Relaxed point defects in GeIn2TeSe (P3m1)

Each is one defect in a periodic cell, named by the atoms that it adds and removes. Nearby atoms may have rearranged, and its site needn't be the most stable one. Unless it was free, the lattice is the bulk crystal's, which may come from another functional.

In in place of one Te atom (Ge14In29Se14Te13, charge +2, atomic moments summing to 0.6 μB), relaxed in r2SCAN+rVV10:
70
Lattice="8.2542 7.1484 0 10.3178 -3.5742 0 4.1271 0 -20.6952" pbc="T T T"
Ge 14.441 -1.273 -20.415
Ge 20.673 2.345 -20.419
Ge 14.415 5.918 -20.413
Ge 10.301 -1.227 -20.282
Ge 12.388 2.331 -20.267
Ge 16.523 2.335 -20.285
Ge 8.269 2.356 -20.294
In 14.393 -1.329 -17.776
In 10.753 6.047 -17.793
In 14.076 6.063 -17.78
In 10.191 -1.265 -17.657
In 16.583 2.345 -17.66
In 8.292 2.446 -17.672
In 12.478 2.299 -17.632
Te 8.044 0.002 -16.282
Te 18.826 3.451 -16.274
Te 12.346 -0.152 -16.194
Te 16.422 -0.107 -16.2
Te 10.433 3.661 -16.243
Te 14.511 3.688 -16.24
In 4.154 0.157 -14.955
Se 10.268 -1.179 -13.021
Se 8.262 2.408 -13.022
Se 12.378 2.36 -13.034
Se 16.509 2.394 -13.026
Se 6.096 -1.141 -12.89
Se 10.379 6.015 -12.898
Se 14.43 -1.245 -12.837
In 8.254 0.046 -11.765
In 12.295 0.008 -11.754
In 16.563 0.035 -11.757
In 10.341 3.544 -11.781
In 14.425 3.522 -11.783
In 18.529 3.609 -11.765
In 4.108 -0.012 -11.465
In 8.242 -0.001 -8.961
In 12.362 -0.004 -8.953
In 6.185 3.572 -8.957
In 10.309 3.574 -8.975
In 14.43 3.569 -8.977
In 18.562 3.571 -8.959
In 4.111 -0.006 -8.708
Se 10.302 -1.192 -7.753
Se 8.249 2.39 -7.762
Se 12.367 2.391 -7.766
Se 16.491 2.39 -7.767
Se 6.233 -1.224 -7.699
Se 14.435 -1.127 -7.696
Se 10.25 5.923 -7.687
Te 4.152 -0.025 -4.472
Te 8.262 0.025 -4.5
Te 12.382 0.009 -4.493
Te 6.165 3.549 -4.514
Te 10.341 3.534 -4.502
Te 14.426 3.563 -4.493
Te 18.569 3.568 -4.475
In 8.23 -2.371 -3.07
In 2.082 1.192 -3.059
In 8.253 4.713 -3.093
In 6.204 1.185 -3.004
In 10.325 1.164 -2.998
In 14.456 1.183 -3.023
In 12.364 4.739 -3.003
Ge 8.269 4.709 -0.475
Ge 8.229 -2.394 -0.447
Ge 2.106 1.183 -0.438
Ge 6.207 1.178 -0.38
Ge 10.333 1.183 -0.363
Ge 14.461 1.177 -0.393
Ge 12.394 4.741 -0.371

In in place of one Se atom (Ge14In29Se13Te14, charge +1), relaxed in r2SCAN+rVV10:
70
Lattice="8.2542 7.1484 0 10.3178 -3.5742 0 4.1271 0 -20.6952" pbc="T T T"
Ge 12.392 2.216 -20.372
Ge 14.428 5.795 -20.355
Ge 10.32 -1.352 -20.337
Ge 14.438 -1.357 -20.327
Ge 8.253 2.225 -20.337
Ge 16.516 2.221 -20.312
Ge 20.627 2.236 -20.35
In 10.324 -1.323 -17.714
In 14.446 -1.322 -17.701
In 8.256 2.249 -17.713
In 12.406 2.25 -17.741
In 16.523 2.238 -17.691
In 10.33 5.833 -17.726
In 14.434 5.827 -17.726
Te 10.333 3.438 -16.271
Te 4.128 -0.141 -16.232
Te 8.249 -0.143 -16.249
Te 12.38 -0.122 -16.243
Te 16.515 -0.147 -16.224
Te 14.45 3.441 -16.249
Te 18.59 3.437 -16.237
Se 10.346 -0.98 -12.887
Se 14.443 -1.04 -12.941
Se 8.212 2.578 -12.904
Se 12.367 2.609 -12.931
Se 16.498 2.621 -12.916
Se 6.181 -0.957 -12.813
Se 10.357 6.173 -12.826
In 8.295 0.202 -11.665
In 12.428 0.215 -11.715
In 16.463 0.214 -11.722
In 10.288 3.744 -11.706
In 14.421 3.767 -11.684
In 18.567 3.776 -11.678
In 4.137 0.243 -11.578
In 8.357 0.217 -8.872
In 12.779 0.401 -8.922
In 16.102 0.384 -8.927
In 10.129 3.725 -8.929
In 14.401 3.799 -8.896
In 18.618 3.822 -8.895
In 4.169 0.127 -8.718
Se 10.609 -0.907 -7.777
Se 7.956 2.627 -7.764
Se 12.272 2.694 -7.691
Se 16.507 2.7 -7.679
Se 10.269 6.064 -7.685
Se 6.329 -1.04 -7.648
In 4.099 2.301 -6.766
Te 12.449 -0.175 -4.587
Te 8.263 -0.146 -4.571
Te 6.127 3.402 -4.587
Te 10.308 3.417 -4.576
Te 18.562 3.456 -4.565
Te 4.128 -0.199 -4.463
Te 14.434 3.427 -4.548
In 8.241 -2.529 -3.067
In 10.267 1.059 -3.072
In 8.297 4.656 -3.093
In 2.049 1.024 -3.036
In 6.207 1.02 -3.049
In 14.447 1.064 -3.039
In 12.373 4.517 -3.013
Ge 8.261 -2.509 -0.451
Ge 8.238 4.625 -0.456
Ge 10.36 1.041 -0.436
Ge 2.066 1.064 -0.424
Ge 6.201 1.058 -0.434
Ge 14.451 1.059 -0.422
Ge 12.385 4.624 -0.407

In in place of one Se atom (Ge14In29Se13Te14, charge +3), relaxed in r2SCAN+rVV10:
70
Lattice="8.2542 7.1484 0 10.3178 -3.5742 0 4.1271 0 -20.6952" pbc="T T T"
Ge 14.45 -1.217 -20.4
Ge 10.328 -1.221 -20.258
Ge 12.381 2.34 -20.269
Ge 8.236 2.363 -20.268
Ge 20.64 2.369 -20.283
Ge 14.444 5.946 -20.274
Ge 16.495 2.346 -20.249
In 14.462 -1.211 -17.813
In 20.54 2.332 -17.658
In 10.31 -1.297 -17.629
In 8.291 2.294 -17.638
In 12.403 2.43 -17.638
In 16.437 2.404 -17.614
In 14.543 5.957 -17.641
Te 12.448 -0.06 -16.186
Te 4.117 0 -16.213
Te 16.454 -0.073 -16.139
Te 8.311 -0.04 -16.1
Te 10.311 3.54 -16.146
Te 18.534 3.506 -16.107
Te 14.417 3.596 -16.103
In 14.422 -1.294 -14.165
Se 6.199 -1.156 -13.023
Se 10.356 -1.165 -12.99
Se 8.175 2.431 -13
Se 12.354 2.372 -13.022
Se 16.498 2.362 -13.005
Se 10.327 6.004 -13.027
In 4.145 -0.035 -11.771
In 8.253 0.032 -11.783
In 10.297 3.61 -11.806
In 14.425 3.58 -11.812
In 18.583 3.596 -11.782
In 12.32 0.077 -11.702
In 16.661 0.14 -11.599
In 8.253 0.009 -8.992
In 10.305 3.589 -9.007
In 14.431 3.589 -9.019
In 18.562 3.57 -8.988
In 4.121 0.042 -8.936
In 12.413 -0.016 -8.869
In 6.15 3.568 -8.791
Se 6.183 -1.177 -7.806
Se 10.309 -1.188 -7.781
Se 8.271 2.391 -7.76
Se 12.369 2.408 -7.801
Se 16.485 2.429 -7.759
Se 10.319 5.971 -7.793
Se 14.429 -1.208 -7.651
Te 4.157 -0.015 -4.459
Te 8.253 0.008 -4.467
Te 12.388 0.008 -4.467
Te 10.322 3.598 -4.465
Te 14.428 3.568 -4.467
Te 18.572 3.565 -4.466
Te 6.194 3.574 -4.399
In 8.246 -2.39 -3.025
In 2.082 1.181 -3.03
In 6.199 1.171 -2.963
In 10.319 1.205 -3.018
In 14.43 1.195 -2.969
In 8.273 4.77 -2.965
In 12.384 4.757 -2.97
Ge 8.251 -2.386 -0.401
Ge 2.087 1.187 -0.409
Ge 10.326 1.209 -0.393
Ge 6.19 1.186 -0.33
Ge 14.447 1.2 -0.335
Ge 8.267 4.76 -0.331
Ge 12.394 4.76 -0.332

In in place of one Se atom (Ge14In29Se13Te14, charge -1), relaxed in r2SCAN+rVV10:
70
Lattice="8.2542 7.1484 0 10.3178 -3.5742 0 4.1271 0 -20.6952" pbc="T T T"
Ge 10.319 -1.212 -20.324
Ge 14.449 -1.215 -20.327
Ge 8.252 2.364 -20.317
Ge 12.383 2.356 -20.338
Ge 16.515 2.362 -20.33
Ge 20.635 2.362 -20.323
Ge 14.442 5.938 -20.329
In 10.329 -1.206 -17.702
In 14.457 -1.202 -17.706
In 8.254 2.371 -17.695
In 12.391 2.363 -17.713
In 16.519 2.361 -17.706
In 20.645 2.374 -17.7
In 14.45 5.945 -17.705
Te 4.138 -0.013 -16.221
Te 8.262 -0.024 -16.226
Te 12.392 -0.021 -16.224
Te 16.51 -0.02 -16.211
Te 10.329 3.553 -16.232
Te 14.452 3.552 -16.235
Te 18.574 3.553 -16.222
Se 12.393 2.374 -12.965
Se 10.313 5.985 -12.952
Se 6.147 -1.191 -12.918
Se 10.316 -1.148 -12.931
Se 8.215 2.381 -12.944
Se 16.513 2.366 -12.908
Se 14.439 -1.174 -12.69
In 10.314 3.569 -11.807
In 8.224 -0.004 -11.733
In 14.438 3.562 -11.73
In 18.57 3.602 -11.741
In 4.098 -0.061 -11.541
In 16.572 0.025 -11.516
In 12.314 0.054 -11.538
In 10.315 3.556 -9.032
In 18.592 3.662 -8.955
In 8.141 -0.015 -8.945
In 14.473 3.509 -8.943
In 4.046 -0.139 -8.708
In 12.269 0.1 -8.703
In 6.352 3.615 -8.676
Se 6.201 -1.321 -7.686
Se 10.154 -1.154 -7.689
In 14.45 -1.184 -7.667
Se 8.443 2.305 -7.677
Se 16.593 2.52 -7.688
Se 12.349 2.57 -7.677
Se 10.136 5.832 -7.701
Te 12.399 -0.002 -4.556
Te 4.134 0.013 -4.543
Te 8.253 0.005 -4.513
Te 6.197 3.582 -4.536
Te 10.328 3.581 -4.523
Te 14.455 3.58 -4.52
Te 18.578 3.584 -4.521
In 2.071 1.194 -3.052
In 10.326 1.193 -3.06
In 14.45 1.194 -3.054
In 8.273 4.772 -3.052
In 12.389 4.762 -3.052
In 8.263 -2.383 -3.043
In 6.192 1.196 -3.048
Ge 8.265 -2.378 -0.427
Ge 2.078 1.2 -0.432
Ge 6.194 1.197 -0.429
Ge 10.338 1.191 -0.436
Ge 14.457 1.194 -0.433
Ge 8.261 4.769 -0.432
Ge 12.391 4.778 -0.43

In in place of one Se atom (Ge14In29Se13Te14, charge -3), relaxed in r2SCAN+rVV10:
70
Lattice="8.2542 7.1484 0 10.3178 -3.5742 0 4.1271 0 -20.6952" pbc="T T T"
Ge 10.33 -1.216 -20.297
Ge 14.453 -1.194 -20.27
Ge 8.248 2.367 -20.259
Ge 12.372 2.361 -20.3
Ge 16.502 2.367 -20.283
Ge 20.643 2.353 -20.293
Ge 14.439 5.951 -20.31
In 10.331 -1.205 -17.682
In 16.563 2.225 -17.652
In 12.345 2.312 -17.668
In 10.381 5.905 -17.666
In 14.423 5.924 -17.693
In 14.438 -1.226 -17.617
In 8.167 2.472 -17.623
Te 8.248 -0.016 -16.257
Te 14.464 3.519 -16.263
Te 10.316 3.536 -16.156
Te 18.599 3.53 -16.224
Te 4.145 -0.067 -16.124
Te 12.358 -0.049 -16.11
Te 16.422 -0.068 -15.964
In 14.488 -1.161 -13.588
Se 10.219 -1.158 -12.9
Se 8.372 2.35 -12.881
Se 12.367 2.536 -12.906
Se 16.562 2.455 -12.87
Se 10.196 5.876 -12.894
Se 14.448 5.889 -12.906
In 12.517 -0.024 -11.953
In 16.409 -0.101 -11.858
In 4.076 0.146 -11.941
In 8.191 -0.008 -11.693
In 14.472 3.557 -11.69
In 18.579 3.631 -11.688
In 10.322 3.572 -11.621
In 4.116 -0.005 -9.089
In 12.368 0.052 -9.102
In 6.272 3.612 -9.028
In 8.254 0.007 -8.899
In 14.46 3.607 -8.898
In 18.574 3.597 -8.9
In 10.332 3.582 -8.846
Se 14.447 -1.161 -7.839
Se 10.337 -1.158 -7.71
Se 6.173 -1.15 -7.691
Se 12.417 2.405 -7.675
Se 16.516 2.427 -7.67
Se 10.315 5.991 -7.679
Se 8.283 2.369 -7.639
Te 4.123 0.034 -4.521
Te 8.255 0 -4.511
Te 12.382 0.015 -4.507
Te 6.181 3.58 -4.514
Te 10.317 3.578 -4.508
Te 14.451 3.594 -4.467
Te 18.586 3.591 -4.499
In 8.278 -2.37 -3.005
In 2.071 1.211 -3.011
In 6.192 1.192 -3.025
In 10.315 1.186 -3.022
In 14.447 1.188 -3.011
In 8.249 4.766 -3.039
In 12.363 4.797 -3.027
Ge 8.28 -2.38 -0.386
Ge 2.072 1.213 -0.392
Ge 6.189 1.191 -0.401
Ge 10.317 1.204 -0.405
Ge 14.448 1.194 -0.395
Ge 8.268 4.765 -0.421
Ge 12.389 4.783 -0.406

In in place of one Se atom (Ge14In29Se13Te14, charge +2, atomic moments summing to 0.6 μB), relaxed in r2SCAN+rVV10:
70
Lattice="8.2542 7.1484 0 10.3178 -3.5742 0 4.1271 0 -20.6952" pbc="T T T"
Ge 14.452 -1.249 -20.4
Ge 10.33 -1.255 -20.261
Ge 8.236 2.33 -20.267
Ge 12.379 2.303 -20.262
Ge 16.497 2.309 -20.256
Ge 20.632 2.327 -20.299
Ge 14.456 5.905 -20.3
In 14.458 -1.245 -17.81
In 20.543 2.273 -17.683
In 14.569 5.887 -17.681
In 10.328 -1.325 -17.627
In 8.276 2.259 -17.632
In 16.449 2.349 -17.614
In 12.395 2.367 -17.627
Te 4.135 -0.081 -16.309
Te 12.46 -0.115 -16.154
Te 8.313 -0.088 -16.108
Te 16.447 -0.123 -16.132
Te 10.299 3.494 -16.145
Te 14.419 3.546 -16.121
Te 18.55 3.464 -16.12
In 14.448 -1.444 -14.084
Se 6.286 -1.123 -13.012
Se 12.302 2.497 -12.977
Se 16.496 2.498 -12.971
Se 10.305 5.997 -12.989
Se 10.547 -1.048 -12.888
Se 8.006 2.51 -12.902
In 4.171 -0.02 -11.828
In 8.339 0.098 -11.771
In 10.185 3.621 -11.761
In 14.406 3.661 -11.792
In 18.601 3.683 -11.763
In 12.695 0.197 -11.695
In 16.218 0.199 -11.66
In 4.125 0.114 -8.976
In 8.275 0.06 -8.976
In 10.285 3.624 -8.971
In 14.414 3.639 -8.998
In 18.554 3.633 -8.973
In 12.41 0.055 -8.874
In 6.138 3.631 -8.842
Se 6.176 -1.109 -7.814
Se 10.332 6.033 -7.804
Se 10.318 -1.133 -7.746
Se 8.235 2.442 -7.739
Se 12.361 2.476 -7.75
Se 16.478 2.486 -7.743
Se 14.43 -1.167 -7.643
Te 4.158 -0.038 -4.472
Te 8.248 -0.013 -4.471
Te 12.379 -0.017 -4.485
Te 14.442 3.541 -4.493
Te 18.575 3.535 -4.47
Te 10.321 3.573 -4.481
Te 6.19 3.549 -4.424
In 8.247 -2.416 -3.032
In 2.085 1.159 -3.04
In 6.193 1.153 -2.972
In 10.318 1.184 -3.026
In 14.425 1.166 -2.994
In 8.267 4.734 -2.977
In 12.396 4.725 -2.995
Ge 8.253 -2.421 -0.41
Ge 2.091 1.155 -0.421
Ge 10.324 1.177 -0.403
Ge 14.442 1.161 -0.363
Ge 12.404 4.722 -0.359
Ge 6.189 1.154 -0.341
Ge 8.267 4.722 -0.346

In in place of one Se atom (Ge14In29Se13Te14, charge -2, atomic moments summing to 0.5 μB), relaxed in r2SCAN+rVV10:
70
Lattice="8.2542 7.1484 0 10.3178 -3.5742 0 4.1271 0 -20.6952" pbc="T T T"
Ge 10.321 -1.219 -20.278
Ge 14.443 -1.215 -20.275
Ge 8.241 2.358 -20.259
Ge 12.373 2.357 -20.283
Ge 16.498 2.353 -20.274
Ge 20.636 2.354 -20.281
Ge 14.437 5.933 -20.29
In 10.328 -1.216 -17.659
In 12.363 2.339 -17.656
In 10.346 5.911 -17.657
In 14.441 5.925 -17.668
In 14.44 -1.22 -17.643
In 16.515 2.329 -17.646
In 8.236 2.379 -17.629
Te 4.137 -0.046 -16.151
Te 8.254 -0.04 -16.196
Te 10.319 3.537 -16.158
Te 14.441 3.537 -16.197
Te 18.584 3.533 -16.197
Te 12.375 -0.037 -16.139
Te 16.484 -0.04 -16.1
In 14.496 -1.153 -13.387
Se 10.196 -1.147 -12.93
Se 8.416 2.341 -12.921
Se 16.59 2.491 -12.902
Se 12.368 2.563 -12.935
Se 10.179 5.867 -12.92
Se 14.46 5.874 -12.928
In 12.427 0.028 -11.971
In 4.07 0.049 -11.95
In 16.534 -0.034 -11.904
In 8.18 -0.001 -11.698
In 14.483 3.549 -11.701
In 18.598 3.656 -11.69
In 10.33 3.578 -11.622
In 4.122 -0.014 -9.103
In 12.36 0.063 -9.12
In 6.262 3.615 -9.07
In 8.252 0.015 -8.907
In 14.458 3.605 -8.912
In 18.584 3.616 -8.902
In 10.333 3.592 -8.849
Se 14.45 -1.154 -7.886
Se 6.174 -1.154 -7.709
Se 10.343 -1.135 -7.717
Se 8.259 2.391 -7.674
Se 12.415 2.401 -7.69
Se 16.522 2.414 -7.708
Se 10.326 6.003 -7.691
Te 4.123 0.01 -4.495
Te 8.239 -0.002 -4.482
Te 12.381 0.004 -4.498
Te 6.174 3.575 -4.493
Te 10.317 3.573 -4.491
Te 14.438 3.571 -4.471
Te 18.573 3.581 -4.491
In 8.255 -2.389 -3.007
In 2.062 1.196 -3.009
In 6.178 1.193 -3.003
In 10.314 1.182 -3.015
In 14.436 1.179 -2.999
In 8.246 4.76 -3.025
In 12.37 4.77 -3.011
Ge 8.266 -2.384 -0.387
Ge 2.068 1.195 -0.387
Ge 6.189 1.191 -0.379
Ge 10.317 1.191 -0.393
Ge 14.447 1.189 -0.378
Ge 8.259 4.764 -0.404
Ge 12.39 4.768 -0.387

Ge in place of one In atom (Ge15In27Se14Te14, charge -1), relaxed in r2SCAN+rVV10:
70
Lattice="8.2542 7.1484 0 10.3178 -3.5742 0 4.1271 0 -20.6952" pbc="T T T"
Ge 12.412 2.399 -20.362
Ge 16.496 2.398 -20.351
Ge 10.345 -1.192 -20.306
Ge 8.265 2.377 -20.32
Ge 20.686 2.435 -20.253
Ge 14.441 6.006 -20.265
Ge 14.493 -1.021 -20.183
In 10.307 -1.347 -17.684
In 8.22 2.241 -17.706
In 12.396 2.231 -17.741
In 16.389 2.164 -17.741
Ge 14.344 -1.598 -17.624
In 10.419 5.85 -17.61
In 14.373 5.888 -17.621
Te 16.327 -0.287 -16.316
Te 12.458 -0.186 -16.27
Te 18.503 3.357 -16.275
Te 8.269 -0.142 -16.193
Te 10.298 3.383 -16.23
Te 14.413 3.441 -16.217
Te 4.138 -0.306 -15.869
Se 10.299 -1.168 -12.965
Se 8.225 2.397 -12.955
Se 12.351 2.4 -12.963
Se 16.481 2.39 -12.967
Se 6.191 -1.167 -12.928
Se 14.42 -1.168 -12.943
Se 10.283 5.972 -12.943
In 18.536 3.592 -11.75
In 4.105 0.012 -11.746
In 8.254 0.014 -11.72
In 12.355 0.016 -11.737
In 16.489 0.013 -11.736
In 10.289 3.579 -11.745
In 14.422 3.576 -11.749
In 4.118 0.039 -8.954
In 10.307 3.608 -8.951
In 14.439 3.612 -8.953
In 18.544 3.626 -8.953
In 8.258 0.043 -8.927
In 12.371 0.044 -8.94
In 6.178 3.616 -8.94
Se 10.296 6.008 -7.76
Se 14.435 -1.153 -7.735
Se 6.178 -1.15 -7.739
Se 10.315 -1.147 -7.714
Se 8.241 2.436 -7.724
Se 12.373 2.435 -7.73
Se 16.492 2.428 -7.725
Te 10.37 3.721 -4.62
Te 8.287 0.04 -4.518
Te 12.465 0.049 -4.472
Te 4.163 0.06 -4.51
Te 6.244 3.626 -4.479
Te 18.587 3.635 -4.497
Te 14.49 3.648 -4.408
In 10.361 1.335 -3.147
In 2.086 1.218 -2.999
In 6.23 1.22 -3.025
In 14.518 1.235 -2.962
In 8.325 4.81 -3.023
In 12.377 4.832 -2.996
In 8.332 -2.306 -2.949
Ge 10.335 1.273 -0.549
Ge 6.219 1.222 -0.404
Ge 2.042 1.265 -0.382
Ge 8.285 4.823 -0.391
Ge 12.387 4.829 -0.368
Ge 8.349 -2.291 -0.335
Ge 14.495 1.248 -0.341

Ge in place of one Te atom (Ge15In28Se14Te13, charge -2), relaxed in r2SCAN+rVV10:
70
Lattice="8.2542 7.1484 0 10.3178 -3.5742 0 4.1271 0 -20.6952" pbc="T T T"
Ge 10.281 -1.203 -20.34
Ge 14.441 -1.232 -20.333
Ge 8.244 2.312 -20.345
Ge 12.351 2.354 -20.34
Ge 16.508 2.371 -20.327
Ge 20.624 2.354 -20.329
Ge 14.462 5.945 -20.332
In 10.311 -1.213 -17.72
In 14.437 -1.222 -17.711
In 8.252 2.345 -17.725
In 12.369 2.362 -17.719
In 16.511 2.362 -17.707
In 20.634 2.359 -17.708
In 14.451 5.935 -17.711
Te 4.126 -0.036 -16.207
Te 8.255 -0.033 -16.2
Te 12.372 -0.026 -16.215
Te 16.507 -0.037 -16.221
Te 10.306 3.542 -16.213
Te 14.437 3.541 -16.215
Te 18.57 3.548 -16.208
Se 6.177 -1.168 -12.916
Se 10.316 -1.176 -12.921
Se 14.44 -1.186 -12.92
Se 8.25 2.402 -12.917
Se 12.381 2.402 -12.918
Se 16.507 2.401 -12.922
Se 10.325 5.979 -12.917
In 4.124 0.012 -11.673
In 8.252 0.009 -11.705
In 12.382 0.008 -11.707
In 16.499 0.011 -11.704
In 10.315 3.589 -11.703
In 14.445 3.589 -11.704
In 18.574 3.583 -11.7
In 4.127 0.01 -8.866
In 8.246 0.003 -8.91
In 12.389 0.013 -8.913
In 6.175 3.589 -8.908
In 10.308 3.595 -8.907
In 14.447 3.591 -8.909
In 18.578 3.573 -8.903
Se 6.194 -1.179 -7.681
Se 10.32 -1.175 -7.719
Se 14.442 -1.168 -7.683
Se 8.242 2.398 -7.716
Se 12.376 2.402 -7.716
Se 16.505 2.4 -7.704
Se 10.315 5.971 -7.675
Ge 4.104 -0.009 -4.735
Te 8.25 0.009 -4.451
Te 10.321 3.55 -4.455
Te 14.396 3.556 -4.455
Te 18.554 3.588 -4.457
Te 12.358 -0.017 -4.442
Te 6.2 3.561 -4.434
In 2.32 1.015 -3.153
In 5.903 1.01 -3.167
In 12.362 5.08 -3.149
In 8.219 -2.396 -3.039
In 10.308 1.177 -2.995
In 14.432 1.17 -3.025
In 8.265 4.764 -3.03
Ge 2.053 1.189 -0.505
Ge 6.193 1.189 -0.516
Ge 12.381 4.76 -0.499
Ge 8.234 -2.375 -0.41
Ge 10.316 1.191 -0.383
Ge 14.443 1.163 -0.401
Ge 8.273 4.777 -0.404

Ge in place of one Te atom (Ge15In28Se14Te13, charge -1, atomic moments summing to 0.6 μB), relaxed in r2SCAN+rVV10:
70
Lattice="8.2542 7.1484 0 10.3178 -3.5742 0 4.1271 0 -20.6952" pbc="T T T"
Ge 14.47 5.925 -20.363
Ge 10.295 -1.232 -20.325
Ge 14.449 -1.236 -20.336
Ge 8.237 2.336 -20.276
Ge 12.346 2.346 -20.33
Ge 20.623 2.345 -20.332
Ge 16.501 2.364 -20.34
In 10.318 -1.235 -17.708
In 14.455 -1.223 -17.715
In 20.632 2.35 -17.708
In 8.246 2.362 -17.663
In 12.356 2.352 -17.707
In 16.508 2.359 -17.714
In 14.465 5.923 -17.739
Te 4.143 -0.045 -16.242
Te 8.255 -0.048 -16.212
Te 12.381 -0.043 -16.228
Te 16.491 -0.022 -16.2
Te 10.317 3.548 -16.192
Te 14.434 3.54 -16.236
Te 18.57 3.53 -16.209
Se 6.177 -1.166 -12.923
Se 10.31 -1.169 -12.926
Se 14.436 -1.176 -12.927
Se 8.244 2.402 -12.922
Se 12.377 2.403 -12.922
Se 16.504 2.404 -12.919
Se 10.318 5.982 -12.923
In 4.121 0.017 -11.695
In 8.246 0.012 -11.707
In 12.376 0.011 -11.711
In 16.497 0.013 -11.708
In 10.31 3.591 -11.713
In 14.44 3.594 -11.709
In 18.571 3.591 -11.706
In 4.122 0.018 -8.895
In 8.246 0.015 -8.911
In 12.374 0.02 -8.915
In 6.179 3.593 -8.912
In 10.307 3.589 -8.918
In 14.441 3.59 -8.914
In 18.566 3.588 -8.911
Se 6.186 -1.173 -7.696
Se 10.309 -1.168 -7.705
Se 14.434 -1.163 -7.698
Se 8.243 2.406 -7.709
Se 12.373 2.408 -7.712
Se 16.504 2.404 -7.704
Se 10.309 5.974 -7.704
Ge 4.053 -0.055 -4.814
Te 12.296 0.013 -4.475
Te 14.5 3.531 -4.5
Te 10.362 3.579 -4.462
Te 8.107 0.033 -4.425
Te 6.154 3.51 -4.442
Te 18.69 3.572 -4.441
In 12.492 5.034 -3.163
In 2.396 1.153 -3.091
In 8.308 -2.398 -3.044
In 5.802 1.034 -3.034
In 10.242 1.203 -3.001
In 14.4 1.179 -3.028
In 8.26 4.726 -3.032
Ge 2.083 1.193 -0.463
Ge 12.404 4.75 -0.517
Ge 8.254 -2.387 -0.416
Ge 6.162 1.178 -0.424
Ge 10.305 1.183 -0.39
Ge 14.437 1.161 -0.406
Ge 8.263 4.759 -0.412

Ge in place of one Se atom (Ge15In28Se13Te14, charge -2), relaxed in r2SCAN+rVV10:
70
Lattice="8.2542 7.1484 0 10.3178 -3.5742 0 4.1271 0 -20.6952" pbc="T T T"
Ge 10.315 -1.211 -20.308
Ge 14.446 -1.22 -20.313
Ge 16.508 2.348 -20.305
Ge 8.251 2.358 -20.317
Ge 12.368 2.361 -20.306
Ge 20.627 2.359 -20.307
Ge 14.447 5.937 -20.308
In 10.33 -1.204 -17.685
In 14.453 -1.215 -17.69
In 8.255 2.365 -17.692
In 12.37 2.359 -17.685
In 16.521 2.35 -17.686
In 20.635 2.365 -17.684
In 14.45 5.95 -17.686
Te 4.127 -0.026 -16.2
Te 8.263 -0.022 -16.205
Te 12.393 -0.027 -16.2
Te 16.512 -0.035 -16.199
Te 10.313 3.55 -16.203
Te 14.447 3.546 -16.227
Te 18.571 3.551 -16.205
Se 6.153 -1.173 -12.956
Se 10.308 -1.173 -12.952
Se 12.367 2.375 -12.967
Se 10.299 5.977 -12.959
Se 14.419 -1.182 -12.873
Se 8.215 2.384 -12.947
Se 16.487 2.366 -12.942
In 10.299 3.573 -11.781
In 14.423 3.58 -11.758
In 18.545 3.579 -11.751
In 8.233 -0.009 -11.746
In 4.098 -0.008 -11.598
In 12.354 0.008 -11.59
In 16.49 -0.007 -11.577
In 8.211 -0.008 -8.956
In 10.306 3.576 -9.002
In 14.428 3.576 -8.968
In 18.55 3.594 -8.962
In 12.553 -0.095 -8.76
In 4.084 0.226 -8.774
In 5.988 3.445 -8.747
Se 6.168 -1.217 -7.767
Se 10.252 -1.177 -7.764
Se 8.302 2.371 -7.774
Se 16.506 2.432 -7.778
Se 12.354 2.456 -7.768
Se 10.245 5.923 -7.775
Ge 14.419 -1.187 -7.24
Te 4.129 -0.015 -4.54
Te 8.261 0.004 -4.505
Te 12.363 0.009 -4.539
Te 6.201 3.584 -4.546
Te 10.311 3.576 -4.494
Te 14.44 3.576 -4.517
Te 18.567 3.569 -4.506
In 2.072 1.192 -3.064
In 6.183 1.193 -3.065
In 14.444 1.18 -3.066
In 8.251 -2.388 -3.041
In 10.331 1.188 -3.022
In 8.237 4.75 -3.025
In 12.379 4.771 -3.027
Ge 8.259 -2.381 -0.417
Ge 2.076 1.194 -0.436
Ge 6.192 1.196 -0.436
Ge 10.316 1.195 -0.405
Ge 14.453 1.189 -0.436
Ge 8.26 4.773 -0.408
Ge 12.392 4.759 -0.406

Ge in place of one Se atom (Ge15In28Se13Te14, charge -1, atomic moments summing to 0.5 μB), relaxed in r2SCAN+rVV10:
70
Lattice="8.2542 7.1484 0 10.3178 -3.5742 0 4.1271 0 -20.6952" pbc="T T T"
Ge 10.315 -1.217 -20.313
Ge 14.446 -1.224 -20.318
Ge 8.252 2.355 -20.316
Ge 12.377 2.353 -20.323
Ge 16.509 2.355 -20.322
Ge 20.629 2.355 -20.313
Ge 14.44 5.932 -20.318
In 10.326 -1.211 -17.69
In 14.452 -1.216 -17.695
In 8.253 2.362 -17.692
In 12.384 2.356 -17.7
In 16.519 2.356 -17.699
In 20.638 2.363 -17.69
In 14.445 5.94 -17.695
Te 4.128 -0.028 -16.206
Te 8.257 -0.029 -16.213
Te 12.39 -0.028 -16.211
Te 16.508 -0.027 -16.207
Te 10.322 3.544 -16.216
Te 14.45 3.544 -16.228
Te 18.572 3.546 -16.21
Se 6.142 -1.178 -12.926
Se 10.304 -1.161 -12.93
Se 8.203 2.393 -12.93
Se 12.365 2.373 -12.949
Se 16.489 2.37 -12.916
Se 10.302 5.98 -12.937
Se 14.417 -1.176 -12.826
In 10.295 3.573 -11.768
In 8.221 -0.001 -11.729
In 14.418 3.573 -11.734
In 18.549 3.59 -11.733
In 4.094 -0.012 -11.603
In 12.339 0.02 -11.599
In 16.496 0.006 -11.584
In 10.302 3.573 -8.989
In 8.189 -0.004 -8.94
In 14.434 3.56 -8.946
In 18.563 3.615 -8.945
In 12.403 -0.006 -8.772
In 4.079 0.058 -8.778
In 6.139 3.541 -8.755
Se 6.176 -1.242 -7.72
Se 10.221 -1.168 -7.721
Se 8.323 2.362 -7.726
Se 12.346 2.479 -7.721
Se 16.526 2.461 -7.73
Se 10.225 5.906 -7.732
Ge 14.42 -1.18 -7.6
Te 4.129 -0.007 -4.532
Te 8.256 -0.001 -4.51
Te 12.379 0.001 -4.533
Te 6.201 3.58 -4.528
Te 10.318 3.574 -4.511
Te 14.447 3.576 -4.517
Te 18.569 3.57 -4.515
In 2.067 1.186 -3.053
In 6.188 1.189 -3.052
In 14.447 1.184 -3.053
In 8.256 -2.391 -3.039
In 10.323 1.187 -3.041
In 8.257 4.759 -3.037
In 12.382 4.76 -3.04
Ge 8.26 -2.384 -0.418
Ge 2.075 1.192 -0.429
Ge 6.194 1.191 -0.428
Ge 10.328 1.185 -0.42
Ge 14.453 1.188 -0.429
Ge 8.257 4.765 -0.418
Ge 12.389 4.768 -0.419
